Relaxed structures: amorphous SiO2/HfO2 with an oxide layer of 75% Th and 25% Zr

Each slab has the added oxide between SiO2 below and HfO2 above. Learned potentials melted, quenched and relaxed it. DFT then relaxed only its middle, for up to 12 steps.

A slab (Hf24O112Si24Th6Zr2), relaxed in r2SCAN:
168
Lattice="10.5 0 0 0 10.5 0 0 0 30" pbc="T T F"
O 7.592 0.254 5.473
O 5.003 0.852 5.463
O 8.409 8.034 5.478
O 2.281 0.068 5.749
O 10.147 10.115 5.699
O 4.732 4.597 5.913
O 7.334 5.437 5.85
O 6.743 2.852 6.018
Si 8.635 9.6 6
Si 6.46 1.243 6.133
O 3.147 2.494 6.216
O 2.041 4.934 6.186
Si 3.574 0.929 6.261
O 9.927 5.965 6.283
Si 8.407 6.592 6.309
Si 6.264 4.363 6.468
Si 3.355 4.049 6.601
Si 0.918 10.482 6.647
Si 0.693 5.272 7.054
O 0.814 1.424 7.37
O 8.428 9.501 7.61
O 3.861 0.274 7.737
O 6.341 0.931 7.726
O 0.218 3.897 7.719
O 7.872 6.981 7.801
O 5.873 8.886 7.917
O 0.94 9.397 7.851
O 6.105 4.55 8.1
O 3.555 4.084 8.227
O 1.153 6.205 8.282
Si 7.405 8.448 8.305
Si 5.293 10.36 8.378
Si 0.314 2.493 8.46
O 9.287 2.164 8.853
Si 4.897 4.13 9.14
Si 0.426 9.566 9.433
O 1.401 2.496 9.674
Si 0.876 6.539 9.841
O 9.486 10.289 9.803
O 7.211 8.391 9.925
O 5.556 2.965 10.032
O 4.657 5.407 10.037
O 0.355 8.063 10.011
O 5.312 10.245 9.993
Si 9.092 1.327 10.279
O 1.518 10.432 10.297
O 10.296 5.533 10.461
O 7.921 4.389 10.639
O 4.499 7.867 10.624
Si 5.829 8.839 10.693
O 2.256 6.517 10.766
Si 1.322 1.441 10.922
Si 3.878 6.42 10.949
O 7.675 1.782 10.953
Si 6.856 3.22 11.021
O 10.266 1.61 11.385
Si 9.041 5.25 11.491
O 2.415 1.733 12.061
O 8.537 6.607 12.168
O 6.119 8.924 12.253
O 6.128 3.79 12.38
O 4.126 5.829 12.442
O 9.559 4.262 12.677
Si 5.324 4.956 13.213
O 4.791 0.977 13.358
Si 3.133 1.125 13.402
O 2.756 10.026 13.523
Th 1.687 7.731 13.602
O 0.892 5.773 13.793
O 6.215 6.089 13.926
Zr 5.007 9.46 13.86
Si 10.186 4.709 14.115
O 10.218 8.501 14.06
Th 8.056 7.468 14.21
O 4.633 4.18 14.444
O 2.94 2.05 14.698
O 3.749 7.962 14.653
O 6.835 9.399 14.652
O 9.448 0.434 14.83
O 0.257 3.448 14.911
O 7.868 2.763 15.039
O 9.073 5.492 15.061
Th 5.569 2.305 15.48
Si 8.624 1.499 15.665
O 4.759 10.131 15.896
O 1.359 8.037 15.986
Hf 10.365 9.571 15.955
O 1.578 0.205 16.158
O 6.411 7.502 16.246
Th 4.923 5.885 16.254
O 7.342 0.763 16.427
Hf 2.969 9.302 16.438
Th 1.677 2.821 16.469
O 8.783 8.341 16.526
O 6.317 4.188 16.622
O 2.789 4.888 16.578
Hf 6.566 9.39 16.784
O 9.606 2.027 16.897
Th 8.592 4.283 17.211
O 4.351 1.943 17.282
O 3.462 7.528 17.328
O 0.297 4.787 17.48
Zr 1.673 6.216 17.714
O 10.083 9.999 17.968
O 7.598 2.566 18.531
O 8.251 6.215 18.548
O 5.523 6.257 18.529
O 5.137 9.507 18.541
O 2.606 9.824 18.451
O 7.671 9.658 18.578
O 2.292 2.322 18.724
Hf 9.079 8.075 18.655
Hf 3.908 0.9 18.914
Hf 9.119 1.105 18.872
O 0.539 7.816 19.076
O 10.106 2.802 19.326
O 2.752 5.977 19.256
Hf 4.15 7.5 19.255
O 5.476 1.075 20.147
Hf 6.819 6.006 20.143
Hf 1.474 9.405 20.087
O 0.17 0.5 20.276
Hf 1.146 2.211 20.317
Hf 6.695 2.838 20.287
O 5.547 4.388 20.276
Hf 6.549 9.686 20.257
O 8.252 8.079 20.543
O 8.015 0.873 20.634
O 5.7 7.838 20.555
O 2.752 0.777 20.669
O 8.06 4.407 20.706
O 2.93 8.215 20.713
O 1.693 2.669 22.309
O 6.941 2.673 22.32
O 1.69 6.173 22.313
O 6.937 6.175 22.326
O 1.688 9.665 22.309
O 6.936 9.668 22.322
O 4.221 2.669 22.51
O 9.469 2.671 22.514
O 4.22 6.169 22.507
O 9.466 6.17 22.514
O 4.217 9.666 22.515
O 9.464 9.666 22.518
Hf 3.108 0.917 22.792
Hf 8.356 0.918 22.804
Hf 3.106 4.418 22.792
Hf 8.354 4.419 22.807
Hf 3.103 7.917 22.795
Hf 8.35 7.918 22.808
Hf 0.446 2.667 23.898
Hf 5.691 2.667 23.904
Hf 0.441 6.167 23.9
Hf 5.685 6.168 23.907
Hf 0.444 9.665 23.899
Hf 5.689 9.666 23.907
O 1.739 0.915 24.263
O 4.544 0.919 24.326
O 6.986 0.92 24.275
O 9.799 0.918 24.327
O 1.739 4.414 24.266
O 4.543 4.42 24.324
O 6.986 4.415 24.281
O 9.798 4.421 24.328
O 1.739 7.92 24.273
O 4.542 7.914 24.326
O 6.986 7.922 24.287
O 9.797 7.915 24.331

A slab (Hf24O112Si24Th6Zr2), relaxed in r2SCAN:
168
Lattice="10.5 0 0 0 10.5 0 0 0 30" pbc="T T F"
O 1.678 7.81 5.333
O 2.26 10.498 5.566
O 1.025 2.388 5.776
O 1.518 5.007 5.831
O 9.948 6.637 5.798
O 4.038 8.484 5.985
O 7.526 5.428 6.104
Si 1.042 6.544 6.115
Si 2.509 8.99 6.091
Si 2.102 1.363 6.441
O 3.497 2.172 6.431
O 5.747 3.474 6.506
O 9.637 4.157 6.524
O 5.216 6.1 6.466
O 5.687 0.768 6.591
Si 0.705 3.779 6.551
Si 9.001 5.64 6.653
Si 4.978 2.168 7.046
Si 6.244 4.941 6.952
Si 4.938 7.596 6.994
O 6.199 8.6 7.266
O 2.074 9.091 7.644
O 1.365 6.654 7.714
Si 6.011 10.142 7.732
O 1.629 1.094 7.99
O 8.922 6.267 8.145
O 0.963 3.523 8.153
O 7.383 0.137 8.4
O 9.574 1.588 8.449
O 4.189 7.248 8.362
O 6.573 4.87 8.559
Si 1.471 7.997 8.639
O 4.911 2.234 8.689
Si 0.591 2.062 8.793
O 4.709 10.22 8.758
O 10.448 8.305 9.066
Si 8.236 1.189 9.268
Si 9.297 7.207 9.415
O 7.45 2.54 9.537
Si 4.498 1.042 9.722
Si 6.945 4.003 9.874
Si 3.895 7.383 9.945
O 2.348 7.878 9.988
O 7.839 7.53 10.105
O 3.135 1.458 10.414
O 0.737 2.216 10.378
O 8.584 0.374 10.636
O 8.053 4.804 10.725
O 3.972 5.936 10.659
O 4.873 8.41 10.733
O 5.612 3.853 10.799
O 9.804 6.547 10.858
O 5.41 0.569 11.011
Si 8.006 6.347 11.313
Si 1.976 2.033 11.415
Si 5.062 5.153 11.556
O 6.296 6.255 11.707
Si 5.412 9.596 11.685
O 6.933 9.418 12.238
Si 8.328 10.362 12.155
O 2.373 3.333 12.284
O 1.567 6.111 12.286
O 1.531 0.879 12.43
Zr 0.112 7.285 12.741
O 9.563 9.532 12.792
O 8.367 6.729 12.893
O 8.003 1.24 12.984
O 4.409 9.479 13.009
O 4.712 4.875 13.103
O 1.706 8.664 13.135
Si 3.186 8.549 13.767
Th 2.416 4.903 13.869
Th 6.197 6.75 14.011
O 3.788 7.079 14.006
O 8.456 3.711 14.229
Th 0.798 0.24 14.323
Si 8.075 2.153 14.329
O 0.215 6.217 14.484
O 6.581 1.954 15.088
O 2.705 1.432 15.162
O 9.319 1.465 15.19
O 6.294 8.637 15.185
O 3.099 9.35 15.163
Th 4.776 0.281 15.396
O 1.034 3.78 15.632
O 0.318 9.115 15.635
O 6.791 5.513 15.705
O 3.76 4.074 15.876
Th 9.489 5.009 15.908
Hf 2.393 2.689 16.678
Th 5.887 3.672 16.687
O 8.875 7.386 16.731
Hf 7.255 8.663 16.938
O 8.162 3.322 17.004
O 8.085 10.387 17.107
O 4.37 1.836 17.163
Hf 0.257 8.098 17.226
O 0.7 1.316 17.327
Zr 9.063 1.542 17.307
O 0.803 6.196 17.333
O 5.37 9.963 17.362
O 6.451 7.848 18.494
O 2.022 8.948 18.482
O 2.53 3.653 18.649
O 10.163 4.117 18.708
O 9.97 9.167 18.75
O 6.438 1.984 18.814
Hf 4.798 0.61 18.912
O 5.624 4.764 18.893
Hf 1.271 5.276 19.042
O 2.816 0.985 19.104
Hf 0.882 0.279 19.181
O 3.194 6.272 19.177
O 9.467 1.373 19.319
Si 4.541 5.612 19.799
O 0.892 6.949 20.181
Hf 2.736 8.226 20.162
Hf 6.178 3.214 20.317
O 4.506 9.466 20.333
Hf 2.752 2.65 20.444
Hf 9.882 3.039 20.364
O 8.25 6.874 20.402
Hf 6.626 8.02 20.405
Hf 9.721 8.131 20.495
O 4.653 1.86 20.628
O 1.004 1.697 20.673
O 5.009 6.819 20.728
O 8.036 3.804 20.828
O 1.144 4.226 20.885
O 4.319 4.35 20.862
O 8.059 9.436 20.899
O 1.135 9.47 20.872
O 2.814 3.073 22.537
O 6.317 3.074 22.538
O 9.817 3.075 22.54
O 2.816 8.323 22.526
O 6.314 8.326 22.526
O 9.817 8.329 22.524
O 2.815 0.35 22.72
O 6.316 0.35 22.724
O 9.816 0.354 22.722
O 2.816 5.597 22.731
O 6.317 5.598 22.73
O 9.816 5.6 22.72
Hf 1.065 4.483 23.021
Hf 4.566 4.484 23.022
Hf 8.067 4.483 23.022
Hf 1.065 9.735 23.008
Hf 4.564 9.734 23.006
Hf 8.066 9.737 23.007
Hf 2.816 1.816 24.116
Hf 6.316 1.816 24.118
Hf 9.816 1.816 24.12
Hf 2.816 7.072 24.113
Hf 6.317 7.072 24.112
Hf 9.817 7.071 24.107
O 1.066 0.666 24.538
O 4.564 0.667 24.536
O 8.066 0.667 24.54
O 1.067 3.109 24.493
O 4.564 3.109 24.491
O 8.065 3.109 24.494
O 1.061 5.922 24.542
O 4.566 5.922 24.545
O 8.07 5.923 24.542
O 1.065 8.362 24.478
O 4.564 8.363 24.48
O 8.062 8.362 24.476

A slab (Hf24O112Si24Th6Zr2), relaxed in r2SCAN:
168
Lattice="10.5 0 0 0 10.5 0 0 0 30" pbc="T T F"
O 5.72 2.302 5.423
O 0.426 2.668 5.358
O 3.056 2.138 5.481
O 8.345 2.953 5.511
O 6.562 4.777 5.989
Si 6.883 3.196 6.119
Si 9.728 3.36 6.219
Si 4.426 1.811 6.271
Si 1.737 2.535 6.314
O 10.031 4.957 6.344
O 4.343 6.039 6.313
O 3.531 8.483 6.392
O 1.696 6.511 6.492
O 4.562 0.267 6.648
Si 3.181 6.99 6.893
Si 5.746 5.693 7.038
O 1.871 3.975 7.083
Si 0.891 5.282 7.184
O 1.403 1.349 7.39
O 6.633 6.939 7.526
Si 4.098 9.515 7.514
O 4.299 2.592 7.695
O 6.863 2.815 7.713
O 9.836 2.84 7.773
O 9.449 0.381 8.248
Si 0.095 1.511 8.346
O 5.412 4.876 8.399
O 5.341 8.984 8.403
Si 5.512 3.273 8.513
O 3.284 7.019 8.528
O 7.892 8.933 8.575
O 0.522 5.616 8.722
Si 6.588 8.017 8.73
O 2.936 9.624 8.666
Si 8.521 10.162 9.336
Si 2.641 8.202 9.452
O 1.087 7.894 9.838
O 0.511 1.64 9.884
O 7.477 0.705 10.117
Si 0.363 6.428 10.092
O 6.736 7.283 10.114
O 5.448 3.249 10.18
O 9.299 6.633 10.301
O 9.192 9.741 10.802
O 7.33 4.954 10.889
O 3.343 8.094 10.896
Si 7.855 6.494 10.998
Si 5.821 4.472 11.245
O 1.087 5.627 11.31
O 4.819 5.796 11.328
Si 8.267 0.407 11.546
Si 0.4 1.63 11.506
Si 4.394 7.267 11.889
O 5.567 8.409 11.947
O 9.284 1.595 11.977
O 0.935 3.081 11.958
O 1.153 0.361 12.133
O 7.906 7.048 12.48
O 4.68 0.351 12.628
Si 0.88 4.59 12.559
O 7.262 10.405 12.729
O 5.893 3.942 12.786
Si 5.781 9.651 12.916
Th 1.802 8.882 13.067
O 0.247 7.455 13.232
O 9.974 4.747 13.339
O 3.584 7.317 13.263
O 3.329 2.562 13.48
O 2.014 4.697 13.741
Si 3.96 1.154 13.841
Zr 9.056 6.898 14.142
Si 6.452 4.256 14.282
O 7.809 5.131 14.422
O 5.645 9.223 14.45
O 2.771 0.202 14.459
Si 2.371 3.341 14.596
O 9.183 1.222 14.739
Zr 9.164 3.298 14.661
O 0.94 2.537 14.863
O 7.008 2.853 14.928
O 0.571 9.359 14.97
O 8.192 8.435 15.053
O 4.9 1.209 15.202
O 5.353 4.885 15.295
Th 7.453 10.411 15.62
Hf 0.402 0.659 15.673
O 3.167 8.396 15.78
O 3.18 3.401 15.973
O 10.002 6.552 16.073
Th 5.144 7.094 16.211
Hf 3.787 10.248 16.283
O 9.383 3.734 16.46
Th 1.179 7.854 16.772
O 9.479 0.038 17.011
Th 5.235 2.986 16.979
O 5.516 9.337 16.958
O 1.845 10.482 17.064
O 6.929 6.485 17.226
O 6.666 1.154 17.384
O 3.097 6.436 17.441
Th 8.87 5.4 17.847
O 4.041 1.064 17.878
O 7.232 3.861 18.453
O 0.787 3.942 18.638
O 0.546 6.506 18.575
O 3.928 4.019 18.663
O 0.556 9.064 18.801
O 7.473 9.248 18.782
O 3.82 9.295 18.845
Hf 5.733 10.49 18.817
Hf 2.273 5.281 18.883
Hf 9.234 10.406 19.033
Hf 2.165 0.113 19.169
O 0.323 1.139 19.351
O 5.565 1.78 19.85
O 8.12 1.239 19.856
O 8.942 6.824 19.971
O 5.627 6.998 20.024
Hf 7.371 3.015 20.241
O 2.53 1.698 20.291
Hf 0.605 2.902 20.278
O 2.357 6.828 20.284
Hf 0.348 7.748 20.294
Hf 7.328 7.97 20.335
Hf 4.089 3.012 20.386
Hf 3.986 8.037 20.397
O 9.261 3.822 20.691
O 2.241 4.195 20.801
O 9.31 9.247 20.785
O 2.171 9.386 20.83
O 5.702 9.475 20.777
O 5.733 4.12 20.919
O 0.477 2.935 22.466
O 3.979 2.935 22.462
O 7.486 2.933 22.466
O 0.476 8.186 22.455
O 3.978 8.187 22.456
O 7.482 8.182 22.458
O 0.476 0.213 22.649
O 7.48 0.21 22.647
O 3.981 0.213 22.652
O 0.475 5.46 22.658
O 3.976 5.459 22.659
O 7.479 5.459 22.658
Hf 2.224 4.346 22.948
Hf 5.727 4.347 22.95
Hf 2.226 9.599 22.936
Hf 5.729 9.596 22.939
Hf 9.228 9.593 22.936
Hf 9.227 4.342 22.953
Hf 0.476 1.678 24.045
Hf 3.979 1.682 24.044
Hf 7.48 1.675 24.045
Hf 0.475 6.934 24.041
Hf 3.975 6.935 24.042
Hf 7.478 6.932 24.044
O 2.229 2.973 24.419
O 5.726 2.973 24.419
O 9.228 2.97 24.427
O 2.224 8.226 24.408
O 5.723 8.227 24.414
O 9.227 8.225 24.414
O 2.227 0.531 24.464
O 5.732 0.531 24.468
O 9.226 0.526 24.465
O 2.224 5.785 24.472
O 5.727 5.787 24.471
O 9.225 5.783 24.475

A slab (Hf24O112Si24Th6Zr2), relaxed in r2SCAN:
168
Lattice="10.5 0 0 0 10.5 0 0 0 30" pbc="T T F"
O 8.34 2.939 5.395
O 9.342 5.638 5.634
O 2.795 9.296 5.825
O 4.373 0.968 5.983
O 0.444 3.66 5.993
O 0.24 7.899 5.958
Si 9.357 4.074 6.081
O 2.63 5.498 6.099
O 7.881 7.636 6.355
O 5.598 9.187 6.405
O 5.832 3.13 6.523
Si 9.432 7.019 6.502
Si 4.148 9.952 6.53
O 2.979 3.093 6.6
Si 1.805 4.212 6.725
O 5.072 6.774 6.692
Si 1.552 8.604 6.698
Si 4.413 2.364 6.831
Si 7.42 2.819 6.803
Si 6.339 7.835 6.969
Si 3.541 6.37 7.147
O 8.438 3.956 7.479
O 2.469 7.542 7.562
O 0.802 9.751 7.561
O 7.462 1.465 7.736
O 9.897 6.681 8.042
O 3.784 10.035 8.123
O 1.189 4.68 8.181
O 4.423 2.023 8.419
O 3.766 5.393 8.422
O 6.7 7.83 8.547
Si 0.62 0.262 8.8
O 9.77 1.144 8.787
O 1.883 1.278 8.801
Si 3.447 0.871 8.984
Si 0.252 5.694 9.042
Si 8.202 1.289 9.191
O 7.968 2.718 9.871
Si 4.529 5.174 9.879
O 1.187 6.69 9.932
O 7.715 0.051 10.01
O 5.588 3.923 10.053
O 0.357 9.809 10.078
O 9.787 5.017 10.175
Si 6.561 7.543 10.156
O 5.284 6.533 10.288
O 3.638 0.512 10.555
O 7.912 6.756 10.623
Si 6.796 3.184 10.861
O 3.377 4.844 10.973
O 2.686 8.541 10.977
O 6.4 8.777 11.169
Si 8.717 5.546 11.304
Si 1.542 7.445 11.283
Si 2.973 10.006 11.642
O 7.616 4.346 11.7
Si 0.164 9.833 11.667
O 6.582 1.889 11.831
Hf 7.259 10.43 11.934
O 0.302 8.234 12.064
O 1.52 0.061 12.215
O 9.327 10.432 12.342
Si 2.797 5.023 12.458
O 1.93 6.414 12.475
O 1.778 3.828 12.808
O 9.326 5.781 12.78
O 3.951 9.752 12.846
O 3.879 5.114 13.645
O 6.388 9.886 13.711
O 0.054 2.278 14.025
Th 8.278 3.541 14.026
Si 4.841 10.277 14.084
O 4.568 1.323 14.272
Si 1.183 3.424 14.276
O 6.182 3.65 14.254
O 8.131 1.329 14.634
Th 10.47 6.948 14.625
O 5.562 6.913 14.664
O 9.232 8.894 14.742
Zr 9.974 0.327 14.76
O 0.32 4.65 14.955
Si 4.191 6.123 14.951
O 2.858 7.016 15.236
O 2.392 2.981 15.264
Hf 4.65 3.006 15.281
O 4.535 9.355 15.361
O 1.362 10.423 15.439
Th 6.847 8.387 15.709
O 8.709 6.252 15.777
O 4.45 4.978 16.12
O 8.227 3.462 16.215
O 9.765 1.012 16.641
Th 2.671 8.999 16.575
Zr 7.782 1.51 16.839
O 0.609 7.774 16.752
O 6.464 10.439 16.779
O 5.715 2.517 16.889
O 3.48 0.972 17.227
Th 1.49 1.9 17.29
Hf 9.007 4.937 17.345
O 5.875 7.518 17.44
O 10.134 3.417 18.195
O 2.869 3.528 18.237
O 8.798 9.458 18.324
Hf 5.214 0.826 18.39
Th 5.092 4.657 18.388
O 7.447 4.933 18.474
O 1.284 9.87 18.456
Hf 10.367 8.3 18.571
O 3.843 9.457 18.58
O 9.573 6.419 18.651
O 3.596 6.501 18.703
O 7.351 1.316 18.798
Hf 5.155 7.967 19.234
O 4.964 2.603 19.376
O 1.335 1.787 19.647
O 6.112 9.732 19.668
O 6.172 6.472 20.017
Hf 8.038 10.198 19.999
Hf 10.253 3 20.145
O 1.247 7.861 20.056
Hf 2.506 9.699 20.14
Hf 3.031 2.852 20.162
Hf 8.124 6.241 20.169
Hf 2.36 6.136 20.281
O 1.314 4.399 20.369
O 3.63 0.863 20.603
O 8.874 8.159 20.57
O 9.315 1.169 20.67
O 9.078 4.567 20.728
O 3.897 4.695 20.667
O 3.714 8.101 20.756
O 2.571 2.842 22.337
O 7.822 2.841 22.328
O 2.572 6.34 22.339
O 7.823 6.341 22.328
O 2.571 9.843 22.338
O 7.822 9.842 22.328
O 5.097 2.837 22.533
O 10.35 2.838 22.528
O 5.097 6.336 22.531
O 10.35 6.339 22.526
O 5.097 9.837 22.533
O 10.348 9.837 22.529
Hf 3.984 1.088 22.825
Hf 9.236 1.087 22.813
Hf 3.984 4.587 22.824
Hf 9.236 4.588 22.812
Hf 3.985 8.087 22.823
Hf 9.236 8.087 22.812
Hf 1.319 2.837 23.921
Hf 6.573 2.836 23.915
Hf 1.318 6.337 23.92
Hf 6.573 6.336 23.914
Hf 1.319 9.836 23.921
Hf 6.573 9.836 23.915
O 0.172 1.087 24.341
O 2.613 1.09 24.297
O 5.426 1.086 24.346
O 7.866 1.09 24.285
O 0.172 4.588 24.342
O 2.613 4.587 24.296
O 5.426 4.587 24.346
O 7.866 4.589 24.283
O 0.172 8.086 24.343
O 2.614 8.089 24.294
O 5.425 8.086 24.346
O 7.865 8.088 24.282

A slab (Hf24O112Si24Th6Zr2), relaxed in r2SCAN:
168
Lattice="10.5 0 0 0 10.5 0 0 0 30" pbc="T T F"
O 6.88 1.986 5.496
O 9.453 3.037 5.485
O 0.9 5.006 5.589
O 8.8 5.603 5.71
O 7.811 8.13 5.731
O 8.746 0.333 5.869
O 3.539 5.602 5.887
O 6.226 5.941 5.989
O 4.389 0.881 6.148
Si 8.409 1.913 6.072
Si 9.922 4.499 6.105
O 1.839 7.519 6.1
O 4.967 3.49 6.194
Si 7.684 6.596 6.332
Si 5.539 1.998 6.418
Si 2.026 5.938 6.353
O 10.185 8.838 6.418
O 2.057 10.131 6.4
Si 4.941 5.082 6.505
Si 8.664 9.329 6.479
Si 1.22 8.806 6.842
Si 3.386 0.126 7.19
O 8.416 2.32 7.643
O 10.035 4.465 7.734
O 7.998 6.759 7.947
O 3.985 9.291 7.875
O 5.978 1.661 7.964
O 1.813 5.718 7.954
O 8.048 9.364 7.999
O 4.933 5.23 8.109
O 3.024 1.074 8.433
O 1.68 3.224 8.531
O 1.264 8.725 8.464
Si 0.859 4.606 8.648
O 5.887 7.891 8.658
Si 7.259 2.281 8.758
Si 7.469 8.053 8.799
Si 2.831 2.411 9.246
O 6.831 3.764 9.203
Si 4.512 8.521 9.177
O 4.206 3.16 9.354
Si 5.319 4.334 9.396
O 3.365 7.349 9.418
Si 1.711 7.357 9.526
O 0.794 5.794 9.876
O 7.699 1.315 9.961
O 7.901 7.931 10.341
O 4.548 9.564 10.436
O 10.243 1.193 10.725
O 2.316 2.014 10.732
O 5.286 4.83 10.924
O 1.476 8.02 10.993
Si 8.689 1.013 11.223
Zr 3.767 0.492 11.637
Si 0.968 1.631 11.698
O 8.591 9.979 11.72
Si 8.432 8.372 11.818
O 4.89 2.196 11.883
Si 5.032 3.86 12.239
O 9.77 7.547 12.177
O 1.798 0.386 12.367
O 8.23 1.957 12.432
Si 0.877 7.447 12.399
O 0.462 2.819 12.595
O 3.556 4.284 12.739
O 1.501 5.972 12.707
O 7.384 8.096 13.022
O 6.231 3.851 13.297
O 4.108 10.475 13.447
O 1.336 8.366 13.645
Si 2.546 5.16 13.655
Th 6.255 1.547 13.997
Th 9.298 3.637 13.956
Zr 2.251 9.927 14.431
O 9.66 5.673 14.499
O 1.724 4.085 14.558
Si 7.31 8.568 14.598
O 3.407 6.077 14.659
O 6.735 10.055 14.744
O 0.791 0.56 14.981
O 8.14 1.973 15.142
O 8.806 8.702 15.269
O 6.388 7.555 15.445
O 4.967 2.291 15.585
O 10.274 3.095 15.943
O 3.112 9.052 16.002
Si 1.206 3.799 16.082
Th 9.554 0.408 16.256
Th 9.803 6.882 16.339
Th 4.353 7.235 16.288
O 2.223 2.682 16.727
O 1.312 5.275 16.805
Hf 4.187 3.473 16.859
O 8.306 5.408 16.932
O 0.377 9.087 17.034
O 5.216 5.182 17.115
O 8.016 0.146 18.263
O 10.495 0.967 18.324
Hf 6.991 5.677 18.299
O 2.924 7.169 18.34
O 8.228 7.615 18.292
O 5.019 2.688 18.399
O 5.624 7.432 18.471
O 2.578 0.215 18.624
O 0.34 7.056 18.589
Hf 1.669 8.875 18.554
O 5.487 0.04 18.734
O 7.398 3.619 18.664
O 0.481 3.768 18.719
O 2.98 3.926 18.652
Hf 1.685 2.081 18.88
Hf 6.733 1.734 18.956
Hf 1.637 5.478 18.987
Hf 6.908 9.009 19.028
O 8.21 5.78 20.023
Hf 9.588 0.267 20.051
Th 9.245 3.753 20.06
Hf 4.292 7.175 20.122
Hf 9.49 7.326 20.088
Hf 4.058 0.167 20.157
Hf 4.315 3.724 20.183
O 8.22 1.708 20.35
O 3.135 8.861 20.252
O 0.434 9.085 20.262
O 3.082 2.001 20.387
O 5.603 5.377 20.366
O 8.372 9.067 20.425
O 3.068 5.564 20.468
O 0.419 1.855 20.608
O 0.325 5.588 20.622
O 5.638 1.981 20.658
O 5.675 8.851 20.656
O 4.519 0.215 22.265
O 9.768 0.213 22.261
O 4.518 3.713 22.265
O 9.767 3.708 22.257
O 4.518 7.213 22.264
O 9.766 7.211 22.257
O 1.799 0.212 22.456
O 7.048 0.217 22.459
O 1.798 3.714 22.452
O 7.047 3.715 22.458
O 1.797 7.212 22.457
O 7.047 7.216 22.464
Hf 0.683 1.962 22.738
Hf 5.932 1.966 22.748
Hf 0.685 5.461 22.739
Hf 5.935 5.465 22.749
Hf 0.685 8.962 22.74
Hf 5.936 8.967 22.747
Hf 3.271 0.212 23.848
Hf 8.522 0.215 23.847
Hf 3.269 3.712 23.848
Hf 8.523 3.712 23.846
Hf 3.271 7.212 23.849
Hf 8.525 7.213 23.848
O 4.568 1.963 24.224
O 9.82 1.963 24.217
O 4.569 5.464 24.223
O 9.821 5.461 24.214
O 4.569 8.962 24.22
O 9.821 8.958 24.216
O 2.126 1.965 24.264
O 7.377 1.966 24.272
O 2.126 5.462 24.269
O 7.379 5.464 24.275
O 2.127 8.963 24.27
O 7.379 8.969 24.274
